Relaxed surfaces of Mg4Ir7As6 (Im-3m)

Miller indices refer to the conventional cell with roughly a = 8.1 Å. A slab's termination, or an adsorbate's site, needn't be the most stable one. Unless it was free, the lattice is the bulk crystal's, which may come from another functional.

A (100) slab (18 As, 21 Ir and 12 Mg atoms), relaxed in r2SCAN with the first 24 atoms held:
51
Lattice="8.1161 0 0 0 8.1161 0 0 0 25.9706" pbc="T T F"
As 0 0 10.695
Ir 4.058 0 11.218
Mg 2.029 2.029 11.218
Mg 6.087 2.029 11.218
Ir 0 4.058 11.218
Mg 2.029 6.087 11.218
Mg 6.087 6.087 11.218
As 4.058 4.058 11.742
Ir 0 0 13.247
As 2.553 0 13.247
As 5.564 0 13.247
Ir 4.058 2.029 13.247
As 0 2.553 13.247
Ir 2.029 4.058 13.247
Ir 6.087 4.058 13.247
As 0 5.564 13.247
Ir 4.058 6.087 13.247
As 4.058 4.058 14.753
Ir 4.058 0 15.276
Mg 2.029 2.029 15.276
Mg 6.087 2.029 15.276
Ir 0 4.058 15.276
Mg 2.029 6.087 15.276
Mg 6.087 6.087 15.276
Mg 1.892 1.892 7.023
Mg 6.225 1.892 7.023
Mg 1.892 6.225 7.023
Mg 6.225 6.225 7.023
Ir 4.058 0 7.233
Ir 0 4.058 7.233
As 0 0 7.684
As 4.058 1.548 9.087
As 1.548 4.058 9.087
As 6.568 4.058 9.087
As 4.058 6.568 9.087
Ir 2.021 0 9.278
Ir 6.095 0 9.278
Ir 0 2.021 9.278
Ir 0 6.095 9.278
Ir 4.058 4.058 9.366
As 0 0 15.802
Ir 4.058 4.058 17.062
Ir 2.043 0 17.206
Ir 6.073 0 17.206
Ir 0 2.043 17.206
Ir 0 6.073 17.206
As 4.058 1.517 17.366
As 1.517 4.058 17.366
As 6.599 4.058 17.366
As 4.058 6.599 17.366
As 0 0 18.703

A (332) slab (36 As, 42 Ir and 24 Mg atoms), relaxed in r2SCAN:
102
Lattice="11.4779 0 0 0 13.459 0 0 0 25.1486" pbc="T T F"
As 0.019 4.969 7.307
Mg 8.672 5.412 7.673
Mg 11.455 0.517 7.913
As 7.583 2.787 7.997
As 3.74 2.91 7.987
Ir 10.064 3.111 8.015
Ir 1.267 3.024 8.066
As 3.877 11.825 8.253
As 7.607 11.806 8.291
Mg 5.693 0.639 8.433
Ir 8.589 0.532 8.462
Ir 2.877 0.556 8.454
Ir 11.452 7.122 8.601
As 5.776 8.685 8.746
Ir 1.517 11.637 8.801
Ir 9.968 11.625 8.823
As 0.011 9.633 9.115
Mg 2.979 9.28 9.21
Mg 8.56 9.265 9.216
Mg 5.727 4.379 9.428
Ir 7.194 6.844 9.503
Ir 4.464 6.879 9.637
As 2.041 6.546 9.668
As 9.584 6.601 9.919
Ir 2.936 4.27 9.99
Mg 0.025 4.487 10.011
Ir 5.743 11.012 9.988
As 1.776 1.957 10.126
As 9.677 1.984 10.109
Ir 8.499 4.249 10.077
Ir 7.141 1.883 10.434
Ir 4.271 1.874 10.473
As 0 12.36 10.603
Mg 2.978 12.775 10.846
Mg 8.534 12.794 10.881
As 5.744 13.294 11.151
Ir 1.392 10.351 11.267
Ir 10.082 10.356 11.311
Mg 0.069 7.884 11.4
As 3.974 10.26 11.642
Ir 11.462 1.196 11.718
Ir 2.857 7.923 11.686
Mg 5.749 8.076 11.663
As 7.502 10.293 11.669
As 3.963 5.642 11.777
As 7.485 5.671 11.795
Ir 8.563 7.966 11.752
Ir 1.474 5.503 12.141
Ir 10.022 5.531 12.127
As 5.729 2.63 12.325
Mg 8.594 3.047 12.597
Mg 2.855 3.07 12.552
As 11.468 3.488 12.823
Ir 4.283 0.587 13.021
Ir 7.213 0.614 13.008
As 1.746 0.447 13.354
As 9.702 0.476 13.372
Ir 5.723 4.922 13.43
Ir 2.824 11.61 13.396
As 1.763 9.284 13.48
As 9.712 9.317 13.507
Mg 0.01 11.501 13.486
Ir 8.596 11.653 13.463
Mg 5.808 11.692 13.748
Ir 4.343 9.221 13.838
Ir 7.131 9.225 13.882
As 0.005 6.283 13.997
Mg 2.795 6.783 14.268
Mg 8.717 6.802 14.302
As 5.739 7.217 14.545
Ir 1.402 4.235 14.715
Ir 10.01 4.244 14.675
As 3.938 4.134 15.039
As 7.515 4.16 15.023
Mg 5.764 1.631 15.138
Ir 2.76 1.868 15.072
Ir 8.675 1.848 15.158
Ir 0.004 8.565 15.16
As 3.845 12.975 15.23
Ir 10.203 12.698 15.511
As 7.78 13.031 15.481
Ir 1.455 12.733 15.646
Mg 11.466 1.739 15.721
Mg 2.821 10.312 15.932
Mg 8.718 10.297 15.939
As 5.75 9.944 16.034
Ir 7.256 7.94 16.348
Ir 4.229 7.951 16.326
As 0.037 10.892 16.403
Ir 5.713 12.455 16.548
Mg 11.432 5.479 16.715
Ir 2.85 5.585 16.687
Ir 8.616 5.562 16.694
As 1.868 7.771 16.858
As 9.616 7.752 16.896
Ir 4.325 3.007 17.134
Ir 7.006 3.094 17.083
As 9.479 3.208 17.162
As 1.844 3.331 17.152
Mg 5.717 5.601 17.235
Mg 2.933 0.706 17.476
As 5.758 1.148 17.842

A (411) slab (36 As, 42 Ir and 24 Mg atoms), relaxed in r2SCAN with the first 43 atoms held:
102
Lattice="11.4779 0 0 -5.7389 12.1741 0 0 0 27.2173" pbc="T T F"
As 5.739 1.855 11.48
Ir -4.304 9.469 11.464
Ir 4.304 9.469 11.464
As -1.805 9.818 11.588
As 1.805 9.818 11.588
Mg 0 4.734 11.942
Ir 2.869 4.734 11.942
Mg 5.739 4.734 11.942
Ir 8.608 4.734 11.942
As -3.934 11.825 12.297
As 3.934 11.825 12.297
Ir 4.304 0 12.421
Ir 7.174 0 12.421
As 5.739 7.614 12.405
Ir 0 1.353 12.899
Mg -2.869 7.44 12.899
Mg 2.869 7.44 12.899
Ir 4.304 2.705 13.377
Ir 7.174 2.705 13.377
As 0 7.265 13.393
As 1.805 3.054 13.501
As 9.673 3.054 13.501
Ir -2.869 10.145 13.855
Mg 0 10.145 13.855
Ir 2.869 10.145 13.855
Mg 5.739 10.145 13.855
As 3.934 5.062 14.21
As 7.544 5.062 14.21
As 5.739 0.851 14.318
Ir -1.435 5.411 14.334
Ir 1.435 5.411 14.334
Mg 2.869 0.676 14.812
Mg 8.608 0.676 14.812
Ir 5.739 6.763 14.812
As 0 0.502 15.305
Ir -1.435 8.116 15.29
Ir 1.435 8.116 15.29
As -3.934 8.465 15.414
As 3.934 8.465 15.414
Mg 0 3.382 15.768
Ir 2.869 3.382 15.768
Mg 5.739 3.382 15.768
Ir 8.608 3.382 15.768
Mg 2.443 3.633 7.323
As -0.226 2.973 7.641
Mg 0.039 5.856 7.941
Mg 5.711 6.379 8.136
Ir 2.843 6.109 8.24
Ir -2.729 6.332 8.275
As 3.853 1.021 8.445
As 7.613 1.006 8.473
Ir 1.512 1.452 8.795
Ir 9.946 1.325 8.906
Mg 3.007 8.824 8.986
Mg -2.996 8.909 8.975
Ir 5.757 2.622 9.255
As 7.58 4.465 9.432
Ir -1.401 4.069 9.627
As 3.999 4.45 9.591
As 5.74 8.676 9.558
Ir 1.376 4.073 9.715
Mg 5.775 11.415 9.672
Ir -2.794 11.539 9.995
Ir 2.755 11.486 9.996
Mg -0.009 11.608 9.975
As 1.752 6.496 10.348
As -1.74 6.465 10.388
As -0.006 2.192 10.576
Ir 7.163 6.732 10.617
Ir 4.31 6.764 10.608
Mg 2.992 2.098 10.949
Mg 8.448 2.15 10.939
Ir 0.001 8.099 11.151
As 0.002 6.248 16.141
As -1.753 10.482 16.188
Ir -4.335 10.82 16.185
Ir 4.316 10.829 16.221
As 1.83 10.503 16.31
Ir 5.754 0.083 16.561
Mg -2.695 5.952 16.78
Mg 2.708 5.95 16.79
Ir 10.038 1.404 17.11
As 5.756 5.916 17.132
Ir 1.476 1.336 17.181
As 3.987 1.663 17.403
As 7.54 1.669 17.387
Ir 2.825 8.629 17.633
Ir -2.763 8.773 17.71
Mg 0.029 8.549 17.752
Mg 5.743 8.957 18.047
As 1.804 3.629 18.138
As 9.692 3.646 18.134
Ir 4.32 4.013 18.078
Ir 7.176 4.028 18.067
Ir 0.003 5.473 18.342
As 5.58 11.797 18.252
Mg -3.162 11.339 18.479
Ir 4.285 6.68 18.827
Ir 7.236 6.732 18.803
As 1.924 7.03 19.222
As -1.884 7.055 19.202
As 5.775 4.936 19.931
